Relaxed structures from a DFT study of aniline adsorbed on TiN(111), with a full layer of O in the places of the next N

They can include metastable forms and reference structures, such as a clean host or a free molecule. Learned potentials proposed many of the starting structures, and made any amorphous part.

A slab (C6H7N37O24Ti48), relaxed in r2SCAN+rVV10 with the first 48 atoms held:
122
Lattice="10.3475 0 0 -5.1737 8.9612 0 0 0 30" pbc="T T F"
O 1.725 0 5
O 6.898 0 5
O -0.862 1.494 5
O 4.311 1.494 5
O 1.725 2.987 5
O 6.898 2.987 5
O -0.862 4.481 5
O 4.311 4.481 5
O -3.449 5.974 5
O 1.725 5.974 5
O -0.862 7.468 5
O 4.311 7.468 5
Ti 3.449 0 5.95
Ti 8.623 0 5.95
Ti 0.862 1.494 5.95
Ti 6.036 1.494 5.95
Ti -1.725 2.987 5.95
Ti 3.449 2.987 5.95
Ti 0.862 4.481 5.95
Ti 6.036 4.481 5.95
Ti -1.725 5.974 5.95
Ti 3.449 5.974 5.95
Ti -4.311 7.468 5.95
Ti 0.862 7.468 5.95
N 0 0 7.17
N 5.174 0 7.17
N 2.587 1.494 7.17
N 7.761 1.494 7.17
N 0 2.987 7.17
N 5.174 2.987 7.17
N -2.587 4.481 7.17
N 2.587 4.481 7.17
N 0 5.974 7.17
N 5.174 5.974 7.17
N -2.587 7.468 7.17
N 2.587 7.468 7.17
Ti 1.725 0 8.389
Ti 6.898 0 8.389
Ti -0.862 1.494 8.389
Ti 4.311 1.494 8.389
Ti 1.725 2.987 8.389
Ti 6.898 2.987 8.389
Ti -0.862 4.481 8.389
Ti 4.311 4.481 8.389
Ti -3.449 5.974 8.389
Ti 1.725 5.974 8.389
Ti -0.862 7.468 8.389
Ti 4.311 7.468 8.389
N 3.454 0.004 9.616
N 8.621 0.004 9.615
N 0.858 1.494 9.595
N 6.037 1.496 9.608
N 3.453 2.987 9.616
N 8.619 2.986 9.616
N 0.863 4.481 9.608
N 6.037 4.478 9.615
N -1.721 5.979 9.593
N 3.452 5.971 9.594
N -4.311 7.471 9.608
N 0.863 7.473 9.615
Ti 0.006 0.018 10.827
Ti 2.561 1.497 10.804
Ti 7.727 1.497 10.849
Ti 0.007 2.973 10.821
Ti 5.194 2.961 10.848
Ti -2.571 4.507 10.804
Ti 2.598 4.497 10.823
Ti -0.016 5.98 10.818
Ti 5.157 5.976 10.818
Ti 2.603 7.447 10.804
Ti -2.573 7.455 10.817
Ti 5.195 0.035 10.854
N 1.716 0.009 12.05
N -0.849 1.496 12.05
N -0.865 4.495 12.049
N 4.306 4.494 12.045
N -3.435 5.981 12.047
N 1.737 5.97 12.048
N -0.869 7.458 12.046
N 6.892 0.02 12.082
N 4.332 1.496 12.084
N 1.715 2.981 12.052
N 6.891 2.971 12.084
N 4.31 7.458 12.052
Ti 3.428 0.007 13.222
Ti -1.714 3.015 13.224
Ti 3.428 2.993 13.224
Ti 6.056 4.509 13.218
Ti 0.883 7.452 13.214
Ti 3.461 8.946 13.223
Ti 0.873 4.488 13.282
Ti -4.309 7.479 13.283
Ti 0.862 1.506 13.367
Ti -1.716 5.984 13.362
Ti 3.46 5.986 13.356
Ti 6.035 1.498 13.869
O 0.012 0.006 14.233
O 2.58 1.492 14.215
O 0.008 2.986 14.233
O -2.586 4.487 14.233
O 2.587 4.496 14.231
O -0.009 5.966 14.233
O 5.168 5.981 14.232
O -2.589 7.453 14.231
O 2.585 7.465 14.235
O -0.03 8.889 14.25
O 7.832 1.496 14.282
O 5.142 3.064 14.255
N 5.99 1.491 16.168
H 6.546 0.681 16.422
H 6.499 2.331 16.426
C 4.679 1.452 16.735
H 4.47 3.592 16.77
H -0.573 8.265 16.762
C 4.061 0.224 16.954
C 3.988 2.64 16.959
C 2.738 0.189 17.369
C 2.665 2.592 17.375
H 2.122 3.518 17.523
H -2.922 8.193 17.512
C 2.034 1.37 17.572
H 0.995 1.339 17.876

A slab (C6H7N37O24Ti48), relaxed in r2SCAN+rVV10 with the first 48 atoms held:
122
Lattice="10.3475 0 0 -5.1737 8.9612 0 0 0 30" pbc="T T F"
O 1.725 0 5
O 6.898 0 5
O -0.862 1.494 5
O 4.311 1.494 5
O 1.725 2.987 5
O 6.898 2.987 5
O -0.862 4.481 5
O 4.311 4.481 5
O -3.449 5.974 5
O 1.725 5.974 5
O -0.862 7.468 5
O 4.311 7.468 5
Ti 3.449 0 5.95
Ti 8.623 0 5.95
Ti 0.862 1.494 5.95
Ti 6.036 1.494 5.95
Ti -1.725 2.987 5.95
Ti 3.449 2.987 5.95
Ti 0.862 4.481 5.95
Ti 6.036 4.481 5.95
Ti -1.725 5.974 5.95
Ti 3.449 5.974 5.95
Ti -4.311 7.468 5.95
Ti 0.862 7.468 5.95
N 0 0 7.17
N 5.174 0 7.17
N 2.587 1.494 7.17
N 7.761 1.494 7.17
N 0 2.987 7.17
N 5.174 2.987 7.17
N -2.587 4.481 7.17
N 2.587 4.481 7.17
N 0 5.974 7.17
N 5.174 5.974 7.17
N -2.587 7.468 7.17
N 2.587 7.468 7.17
Ti 1.725 0 8.389
Ti 6.898 0 8.389
Ti -0.862 1.494 8.389
Ti 4.311 1.494 8.389
Ti 1.725 2.987 8.389
Ti 6.898 2.987 8.389
Ti -0.862 4.481 8.389
Ti 4.311 4.481 8.389
Ti -3.449 5.974 8.389
Ti 1.725 5.974 8.389
Ti -0.862 7.468 8.389
Ti 4.311 7.468 8.389
N 3.451 0.002 9.618
N 8.622 0.007 9.615
N 0.86 1.497 9.612
N 6.041 1.497 9.616
N -1.726 2.989 9.605
N 3.435 2.988 9.595
N 0.857 4.479 9.614
N 6.041 4.481 9.615
N -1.726 5.969 9.616
N 3.451 5.977 9.618
N 0.87 7.485 9.596
N 6.044 7.452 9.596
Ti 5.198 0.007 10.838
Ti 2.576 1.513 10.834
Ti 5.128 2.989 10.789
Ti 2.575 4.464 10.825
Ti 0.022 6.018 10.778
Ti 5.195 5.972 10.843
Ti -2.597 7.449 10.831
Ti 2.576 7.492 10.833
Ti -5.152 8.922 10.781
Ti 7.789 1.542 10.882
Ti -0.051 2.991 10.868
Ti -2.558 4.439 10.877
N -0.834 1.443 12.005
N 6.841 2.991 12.015
N -0.835 4.536 12.006
N 6.899 0.002 12.065
N 4.304 1.499 12.064
N 1.729 2.989 12.051
N 4.304 4.48 12.066
N -3.449 5.977 12.063
N 1.725 5.989 12.057
N -0.851 7.471 12.061
N 4.321 7.467 12.063
N -3.447 8.95 12.062
Ti 8.647 0.037 13.212
Ti 0.823 1.502 13.191
Ti 6.06 1.536 13.216
Ti 0.824 4.487 13.188
Ti 6.065 4.451 13.219
Ti -1.7 5.949 13.212
Ti 3.452 0.022 13.328
Ti 3.472 3.003 13.337
Ti 3.466 5.977 13.33
Ti -4.301 7.487 13.365
Ti 0.866 7.473 13.374
O 5.172 5.981 14.239
O -2.587 7.472 14.24
O 2.581 7.46 14.242
O -0.003 8.952 14.242
O 0.003 0.006 14.254
O 2.583 1.499 14.254
O -0.024 2.99 14.289
O 5.174 2.987 14.257
O 2.581 4.48 14.253
O 0.007 5.973 14.252
O 7.773 1.518 14.361
O -2.576 4.464 14.363
Ti -1.715 2.991 14.982
H 1.949 2.169 16.311
H 1.944 3.842 16.304
N 1.555 3.006 16.726
H 0.025 0.851 16.878
H 0.012 5.153 16.869
C -0.497 1.788 17.036
C 0.228 3.003 16.96
C -0.504 4.214 17.032
H 7.939 0.848 17.197
C 8.471 1.79 17.206
C -1.884 4.203 17.201
H -2.422 5.143 17.187
H 6.673 2.992 17.344
C 7.752 2.995 17.273

A slab (C6H7N37O24Ti48), relaxed in r2SCAN+rVV10 with the first 48 atoms held:
122
Lattice="10.3475 0 0 -5.1737 8.9612 0 0 0 30" pbc="T T F"
O 1.725 0 5
O 6.898 0 5
O -0.862 1.494 5
O 4.311 1.494 5
O 1.725 2.987 5
O 6.898 2.987 5
O -0.862 4.481 5
O 4.311 4.481 5
O -3.449 5.974 5
O 1.725 5.974 5
O -0.862 7.468 5
O 4.311 7.468 5
Ti 3.449 0 5.95
Ti 8.623 0 5.95
Ti 0.862 1.494 5.95
Ti 6.036 1.494 5.95
Ti -1.725 2.987 5.95
Ti 3.449 2.987 5.95
Ti 0.862 4.481 5.95
Ti 6.036 4.481 5.95
Ti -1.725 5.974 5.95
Ti 3.449 5.974 5.95
Ti -4.311 7.468 5.95
Ti 0.862 7.468 5.95
N 0 0 7.17
N 5.174 0 7.17
N 2.587 1.494 7.17
N 7.761 1.494 7.17
N 0 2.987 7.17
N 5.174 2.987 7.17
N -2.587 4.481 7.17
N 2.587 4.481 7.17
N 0 5.974 7.17
N 5.174 5.974 7.17
N -2.587 7.468 7.17
N 2.587 7.468 7.17
Ti 1.725 0 8.389
Ti 6.898 0 8.389
Ti -0.862 1.494 8.389
Ti 4.311 1.494 8.389
Ti 1.725 2.987 8.389
Ti 6.898 2.987 8.389
Ti -0.862 4.481 8.389
Ti 4.311 4.481 8.389
Ti -3.449 5.974 8.389
Ti 1.725 5.974 8.389
Ti -0.862 7.468 8.389
Ti 4.311 7.468 8.389
N 3.453 0.001 9.615
N 8.619 0 9.616
N 0.863 1.495 9.608
N 6.037 1.491 9.615
N -1.721 2.993 9.593
N 3.452 2.985 9.594
N 0.863 4.487 9.615
N 6.037 4.484 9.608
N -1.719 5.978 9.616
N 3.448 5.978 9.616
N 0.863 7.47 9.608
N 6.031 7.469 9.595
Ti 2.598 1.512 10.822
Ti 7.777 1.521 10.803
Ti -0.017 2.994 10.819
Ti 5.157 2.99 10.818
Ti -2.573 4.47 10.819
Ti 2.603 4.461 10.805
Ti 5.18 5.992 10.827
Ti -2.612 7.471 10.804
Ti 2.554 7.472 10.849
Ti -5.166 8.948 10.821
Ti 0.021 8.935 10.847
Ti 0.021 6.009 10.855
N -0.865 1.508 12.049
N 4.305 1.508 12.044
N 1.737 2.985 12.049
N 6.913 2.995 12.047
N -0.868 4.472 12.047
N 4.325 7.471 12.049
N 4.31 4.472 12.052
N 1.717 5.995 12.084
N 6.89 5.985 12.05
N -0.842 7.471 12.083
N 1.718 8.947 12.082
N -3.458 8.957 12.051
Ti 3.428 0.007 13.224
Ti 8.633 0.03 13.224
Ti 6.058 1.523 13.217
Ti 0.88 4.466 13.217
Ti -1.745 5.983 13.223
Ti 3.461 5.961 13.224
Ti 0.873 1.502 13.284
Ti 6.038 4.494 13.283
Ti -1.717 2.999 13.361
Ti 3.459 3.001 13.357
Ti -4.311 7.481 13.367
Ti 0.862 7.473 13.868
O 0.008 0 14.232
O 5.144 0.077 14.247
O 2.587 1.51 14.229
O 7.761 1.5 14.234
O -0.009 2.979 14.233
O 5.168 2.994 14.232
O 2.586 4.479 14.235
O 7.758 4.468 14.233
O 5.186 5.981 14.233
O -2.594 7.471 14.216
O -0.032 5.905 14.259
O 2.66 7.471 14.281
N 0.827 7.488 16.166
H 1.309 6.634 16.426
H 1.412 8.281 16.408
C -0.476 7.575 16.745
H 4.7 0.764 16.768
H -0.764 5.445 16.786
C -1.208 6.415 16.977
C -1.045 8.825 16.967
C -2.524 6.513 17.407
C -2.362 8.911 17.394
H 2.363 0.925 17.541
H -3.1 5.609 17.562
C -3.108 7.758 17.607
H -4.141 7.83 17.921

A slab (C6H7N37O24Ti48), relaxed in r2SCAN+rVV10 with the first 48 atoms held:
122
Lattice="10.3475 0 0 -5.1737 8.9612 0 0 0 30" pbc="T T F"
O 1.725 0 5
O 6.898 0 5
O -0.862 1.494 5
O 4.311 1.494 5
O 1.725 2.987 5
O 6.898 2.987 5
O -0.862 4.481 5
O 4.311 4.481 5
O -3.449 5.974 5
O 1.725 5.974 5
O -0.862 7.468 5
O 4.311 7.468 5
Ti 3.449 0 5.95
Ti 8.623 0 5.95
Ti 0.862 1.494 5.95
Ti 6.036 1.494 5.95
Ti -1.725 2.987 5.95
Ti 3.449 2.987 5.95
Ti 0.862 4.481 5.95
Ti 6.036 4.481 5.95
Ti -1.725 5.974 5.95
Ti 3.449 5.974 5.95
Ti -4.311 7.468 5.95
Ti 0.862 7.468 5.95
N 0 0 7.17
N 5.174 0 7.17
N 2.587 1.494 7.17
N 7.761 1.494 7.17
N 0 2.987 7.17
N 5.174 2.987 7.17
N -2.587 4.481 7.17
N 2.587 4.481 7.17
N 0 5.974 7.17
N 5.174 5.974 7.17
N -2.587 7.468 7.17
N 2.587 7.468 7.17
Ti 1.725 0 8.389
Ti 6.898 0 8.389
Ti -0.862 1.494 8.389
Ti 4.311 1.494 8.389
Ti 1.725 2.987 8.389
Ti 6.898 2.987 8.389
Ti -0.862 4.481 8.389
Ti 4.311 4.481 8.389
Ti -3.449 5.974 8.389
Ti 1.725 5.974 8.389
Ti -0.862 7.468 8.389
Ti 4.311 7.468 8.389
N 3.454 0.002 9.614
N 0.863 1.495 9.618
N 6.035 1.488 9.616
N -1.717 3.001 9.594
N 3.459 2.974 9.596
N 0.863 4.487 9.613
N 6.035 4.483 9.618
N -1.72 5.978 9.613
N 3.447 5.98 9.615
N 0.864 7.471 9.606
N 6.018 7.47 9.596
N 3.444 8.958 9.617
Ti 2.609 1.496 10.838
Ti 7.784 1.535 10.784
Ti -0.01 3.012 10.828
Ti 5.168 2.969 10.835
Ti 2.613 4.444 10.782
Ti -2.562 4.485 10.828
Ti 5.163 5.995 10.84
Ti -2.633 7.472 10.781
Ti 5.159 8.947 10.835
Ti 0.027 6.023 10.873
Ti 2.536 7.471 10.878
Ti 0.027 8.92 10.876
N 6.927 0.052 12.016
N 1.759 5.928 12.006
N -0.921 7.475 12.004
N -0.862 1.505 12.061
N 4.311 1.498 12.062
N 1.736 2.983 12.06
N 6.907 2.995 12.061
N -0.863 4.481 12.052
N 4.31 4.474 12.067
N 6.887 5.982 12.06
N 4.312 7.47 12.064
N -3.457 8.957 12.065
Ti 8.582 0.007 13.218
Ti 6.059 1.464 13.215
Ti 0.885 4.521 13.189
Ti -1.704 6.015 13.188
Ti 3.411 5.983 13.217
Ti -1.702 8.935 13.211
Ti 0.869 1.504 13.327
Ti 8.619 2.983 13.343
Ti 6.038 4.494 13.329
Ti 3.455 3.006 13.368
Ti -4.302 7.484 13.367
O 0.003 0.003 14.239
O 2.585 1.501 14.239
O 5.172 2.993 14.239
O 5.179 5.978 14.24
O 7.761 1.499 14.254
O -0.006 2.99 14.254
O -2.582 4.479 14.257
O 2.577 4.48 14.256
O 0.015 6 14.288
O -2.585 7.462 14.253
O 2.56 7.473 14.369
O 0.01 8.951 14.356
Ti 0.852 7.469 14.982
H -0.198 3.881 16.337
H -1.673 4.673 16.295
N -0.759 4.628 16.733
H -1.941 6.99 16.831
H 1.864 4.984 16.921
C -0.139 5.802 16.963
C -0.873 7.014 17.011
H 4.365 0.184 17.13
C 1.273 5.882 17.06
C 1.908 7.109 17.234
H 2.991 7.143 17.25
C -0.227 8.232 17.171
H 6.847 0.3 17.34
C 1.173 8.304 17.27

A slab (C6H7N37O24Ti48), relaxed in r2SCAN+rVV10 with the first 48 atoms held:
122
Lattice="10.3475 0 0 -5.1737 8.9612 0 0 0 30" pbc="T T F"
O 1.725 0 5
O 6.898 0 5
O -0.862 1.494 5
O 4.311 1.494 5
O 1.725 2.987 5
O 6.898 2.987 5
O -0.862 4.481 5
O 4.311 4.481 5
O -3.449 5.974 5
O 1.725 5.974 5
O -0.862 7.468 5
O 4.311 7.468 5
Ti 3.449 0 5.95
Ti 8.623 0 5.95
Ti 0.862 1.494 5.95
Ti 6.036 1.494 5.95
Ti -1.725 2.987 5.95
Ti 3.449 2.987 5.95
Ti 0.862 4.481 5.95
Ti 6.036 4.481 5.95
Ti -1.725 5.974 5.95
Ti 3.449 5.974 5.95
Ti -4.311 7.468 5.95
Ti 0.862 7.468 5.95
N 0 0 7.17
N 5.174 0 7.17
N 2.587 1.494 7.17
N 7.761 1.494 7.17
N 0 2.987 7.17
N 5.174 2.987 7.17
N -2.587 4.481 7.17
N 2.587 4.481 7.17
N 0 5.974 7.17
N 5.174 5.974 7.17
N -2.587 7.468 7.17
N 2.587 7.468 7.17
Ti 1.725 0 8.389
Ti 6.898 0 8.389
Ti -0.862 1.494 8.389
Ti 4.311 1.494 8.389
Ti 1.725 2.987 8.389
Ti 6.898 2.987 8.389
Ti -0.862 4.481 8.389
Ti 4.311 4.481 8.389
Ti -3.449 5.974 8.389
Ti 1.725 5.974 8.389
Ti -0.862 7.468 8.389
Ti 4.311 7.468 8.389
N 3.451 0.001 9.609
N 8.624 0.003 9.608
N 0.863 1.495 9.609
N 6.038 1.496 9.608
N -1.723 2.99 9.61
N 3.45 2.989 9.609
N 0.863 4.483 9.611
N 6.036 4.482 9.608
N -1.724 5.976 9.611
N 3.449 5.976 9.61
N -4.311 7.469 9.609
N 0.863 7.469 9.611
Ti 0.001 0.004 10.821
Ti 5.174 0.005 10.819
Ti 2.588 1.497 10.819
Ti 7.763 1.497 10.819
Ti 0.002 2.989 10.821
Ti 5.175 2.991 10.82
Ti -2.589 4.483 10.82
Ti 2.589 4.483 10.821
Ti 0.001 5.978 10.823
Ti 5.174 5.976 10.819
Ti -2.587 7.472 10.819
Ti 2.591 7.472 10.82
N 1.726 0.005 12.056
N 6.9 0 12.059
N -0.861 1.496 12.059
N 4.311 1.497 12.055
N 1.724 2.992 12.061
N 6.9 2.991 12.057
N -0.861 4.484 12.061
N 4.313 4.484 12.058
N -3.445 5.975 12.059
N 1.725 5.977 12.061
N -0.861 7.47 12.061
N 4.312 7.471 12.057
Ti 3.455 0.012 13.291
Ti 8.635 0.016 13.3
Ti 0.872 1.501 13.294
Ti 6.048 1.511 13.288
Ti -1.717 2.998 13.296
Ti 3.458 2.993 13.293
Ti 0.874 4.485 13.322
Ti 6.036 4.491 13.3
Ti -1.727 5.987 13.318
Ti 3.457 5.985 13.295
Ti -4.314 7.477 13.287
Ti 0.873 7.486 13.316
O 0.004 0.001 14.237
O 5.178 0.012 14.229
O 2.589 1.494 14.242
O 7.761 1.495 14.234
O 0.001 2.988 14.234
O 5.174 2.985 14.236
O 2.589 4.481 14.233
O 7.757 4.48 14.231
O 0.002 5.975 14.201
O 5.175 5.975 14.234
O -2.596 7.471 14.229
O 2.592 7.472 14.23
H 4.128 0.538 16.593
H -2.503 8.647 16.595
N -1.548 8.686 16.911
H -2.625 6.271 16.98
C -1.54 6.276 17.017
C -0.856 7.502 16.966
C 0.549 7.496 17.008
H 1.086 8.437 16.964
H -1.381 4.15 17.128
C -0.837 5.087 17.104
C 0.556 5.085 17.141
C 1.239 6.299 17.095
H 2.322 6.312 17.111
H 1.101 4.151 17.199

A slab (C6H7N37O24Ti48), relaxed in rev-vdW-DF2 with the first 48 atoms held:
122
Lattice="10.362 0 0 -5.181 8.9737 0 0 0 30.042" pbc="T T F"
O 1.727 0 5.007
O 6.908 0 5.007
O -0.863 1.496 5.007
O 4.317 1.496 5.007
O 1.727 2.991 5.007
O 6.908 2.991 5.007
O -0.863 4.487 5.007
O 4.317 4.487 5.007
O -3.454 5.982 5.007
O 1.727 5.982 5.007
O -0.863 7.479 5.007
O 4.317 7.479 5.007
Ti 3.454 0 5.958
Ti 8.635 0 5.958
Ti 0.863 1.496 5.958
Ti 6.045 1.496 5.958
Ti -1.727 2.991 5.958
Ti 3.454 2.991 5.958
Ti 0.863 4.487 5.958
Ti 6.045 4.487 5.958
Ti -1.727 5.982 5.958
Ti 3.454 5.982 5.958
Ti -4.317 7.479 5.958
Ti 0.863 7.479 5.958
N 0 0 7.18
N 5.181 0 7.18
N 2.591 1.496 7.18
N 7.772 1.496 7.18
N 0 2.991 7.18
N 5.181 2.991 7.18
N -2.591 4.487 7.18
N 2.591 4.487 7.18
N 0 5.982 7.18
N 5.181 5.982 7.18
N -2.591 7.479 7.18
N 2.591 7.479 7.18
Ti 1.727 0 8.401
Ti 6.908 0 8.401
Ti -0.863 1.496 8.401
Ti 4.317 1.496 8.401
Ti 1.727 2.991 8.401
Ti 6.908 2.991 8.401
Ti -0.863 4.487 8.401
Ti 4.317 4.487 8.401
Ti -3.454 5.982 8.401
Ti 1.727 5.982 8.401
Ti -0.863 7.479 8.401
Ti 4.317 7.479 8.401
N 3.455 0.002 9.631
N 8.633 0.006 9.628
N 0.861 1.5 9.625
N 6.049 1.499 9.628
N -1.728 2.993 9.619
N 3.439 2.992 9.608
N 0.859 4.485 9.626
N 6.05 4.487 9.628
N -1.729 5.978 9.629
N 3.456 5.985 9.631
N -4.31 7.463 9.61
N 0.871 7.496 9.609
Ti 2.581 1.513 10.849
Ti 5.137 2.993 10.804
Ti 2.581 4.473 10.842
Ti 0.021 6.024 10.795
Ti -2.6 7.463 10.846
Ti 2.581 7.5 10.848
Ti -5.16 8.937 10.797
Ti 5.201 0.006 10.853
Ti 7.797 1.54 10.893
Ti -0.047 2.995 10.879
Ti -2.565 4.449 10.888
Ti 5.199 5.982 10.857
N 9.524 1.45 12.023
N 6.856 2.995 12.033
N -0.84 4.537 12.024
N 6.908 0.002 12.079
N 4.311 1.5 12.079
N 1.73 2.993 12.066
N 4.31 4.487 12.08
N -3.454 5.986 12.078
N 1.727 5.997 12.073
N -0.854 7.482 12.076
N 4.326 7.478 12.078
N -3.453 8.964 12.077
Ti 8.661 0.034 13.229
Ti 0.824 1.501 13.21
Ti 6.062 1.539 13.233
Ti 0.825 4.496 13.207
Ti 6.067 4.456 13.235
Ti -1.7 5.96 13.229
Ti 3.456 0.021 13.348
Ti 3.471 3.006 13.348
Ti 3.467 5.984 13.35
Ti -4.308 7.494 13.377
Ti 0.868 7.485 13.385
O 0.001 0.008 14.279
O 2.585 1.501 14.282
O -0.025 2.994 14.316
O 5.181 2.992 14.281
O 2.583 4.486 14.282
O 0.005 5.979 14.277
O 5.18 5.988 14.267
O -2.591 7.481 14.267
O 2.585 7.473 14.27
O -0.003 8.966 14.269
O 7.782 1.52 14.383
O -2.581 4.471 14.384
Ti -1.722 2.995 15.015
H 1.962 2.147 16.36
H 1.965 3.836 16.353
N 1.562 2.994 16.773
H 0.013 0.835 16.925
H 0.026 5.161 16.914
C 0.231 2.998 17.007
C -0.506 1.783 17.083
C -0.499 4.217 17.076
H 7.929 0.847 17.238
C 8.471 1.793 17.247
C -1.884 4.216 17.24
H -2.421 5.165 17.224
C 7.756 3.007 17.309
H 6.668 3.01 17.378

A slab (C6H7N37O24Ti48), relaxed in vdW-DF2 with the first 48 atoms held:
122
Lattice="10.6041 0 0 -5.3021 9.1834 0 0 0 30.744" pbc="T T F"
O 1.768 0 5.124
O 7.069 0 5.124
O -0.883 1.531 5.124
O 4.418 1.531 5.124
O 1.768 3.061 5.124
O 7.069 3.061 5.124
O -0.883 4.592 5.124
O 4.418 4.592 5.124
O -3.535 6.122 5.124
O 1.768 6.122 5.124
O -0.883 7.653 5.124
O 4.418 7.653 5.124
Ti 3.534 0 6.098
Ti 8.837 0 6.098
Ti 0.883 1.531 6.098
Ti 6.186 1.531 6.098
Ti -1.768 3.061 6.098
Ti 3.534 3.061 6.098
Ti 0.883 4.592 6.098
Ti 6.186 4.592 6.098
Ti -1.768 6.122 6.098
Ti 3.534 6.122 6.098
Ti -4.418 7.653 6.098
Ti 0.883 7.653 6.098
N 0 0 7.348
N 5.302 0 7.348
N 2.651 1.531 7.348
N 7.953 1.531 7.348
N 0 3.061 7.348
N 5.302 3.061 7.348
N -2.651 4.592 7.348
N 2.651 4.592 7.348
N 0 6.122 7.348
N 5.302 6.122 7.348
N -2.651 7.653 7.348
N 2.651 7.653 7.348
Ti 1.768 0 8.597
Ti 7.069 0 8.597
Ti -0.883 1.531 8.597
Ti 4.418 1.531 8.597
Ti 1.768 3.061 8.597
Ti 7.069 3.061 8.597
Ti -0.883 4.592 8.597
Ti 4.418 4.592 8.597
Ti -3.535 6.122 8.597
Ti 1.768 6.122 8.597
Ti -0.883 7.653 8.597
Ti 4.418 7.653 8.597
N 0.882 1.532 9.849
N -1.769 3.062 9.837
N 3.522 3.062 9.825
N -4.411 7.639 9.828
N 0.891 7.669 9.828
N 3.535 0.001 9.858
N 8.836 0.003 9.852
N 6.188 1.533 9.852
N 0.881 4.591 9.85
N 6.189 4.592 9.852
N -1.769 6.119 9.853
N 3.536 6.124 9.858
Ti 2.644 1.561 11.099
Ti -0.067 3.064 11.144
Ti 5.245 3.061 11.06
Ti 2.641 4.564 11.092
Ti 5.331 6.13 11.11
Ti 0.028 6.178 11.055
Ti -2.673 7.631 11.098
Ti 2.628 7.678 11.1
Ti 5.328 9.132 11.055
Ti 0.031 9.179 11.105
Ti 7.99 1.594 11.156
Ti -2.614 4.534 11.153
N 9.752 1.473 12.291
N 1.771 3.063 12.345
N 7.006 3.064 12.3
N -0.852 4.653 12.292
N 7.07 0 12.359
N 4.411 1.54 12.355
N 4.41 4.585 12.358
N -3.534 6.126 12.359
N 1.764 6.138 12.352
N -0.87 7.654 12.355
N 4.431 7.654 12.356
N -3.537 9.169 12.357
Ti 8.858 0.043 13.522
Ti 0.84 1.548 13.506
Ti 6.218 1.574 13.528
Ti 0.84 4.586 13.504
Ti 6.222 4.559 13.53
Ti -1.746 6.087 13.522
Ti 3.538 0.023 13.622
Ti 3.548 6.122 13.622
Ti 3.56 3.076 13.735
Ti 0.885 7.65 13.791
Ti -4.41 7.672 13.785
O 0.007 0 14.595
O 2.66 1.546 14.588
O -0.031 3.064 14.649
O 5.295 3.061 14.595
O 2.658 4.58 14.588
O 0.01 6.126 14.594
O 5.306 6.143 14.576
O 2.635 7.645 14.581
O -2.663 7.66 14.58
O 0.002 9.164 14.58
O 7.971 1.567 14.707
O -2.633 4.559 14.713
Ti -1.76 3.063 15.334
H 2.232 2.229 16.816
H 2.213 3.91 16.822
N 1.83 3.063 17.233
H 0.318 0.883 17.446
C 0.487 3.045 17.481
H 0.262 5.204 17.462
C -0.222 1.814 17.569
C -0.253 4.258 17.577
H 8.472 0.852 17.708
C 8.995 1.8 17.7
C 8.256 3.008 17.746
C -1.642 4.235 17.715
H -2.188 5.169 17.738
H 7.179 2.993 17.849
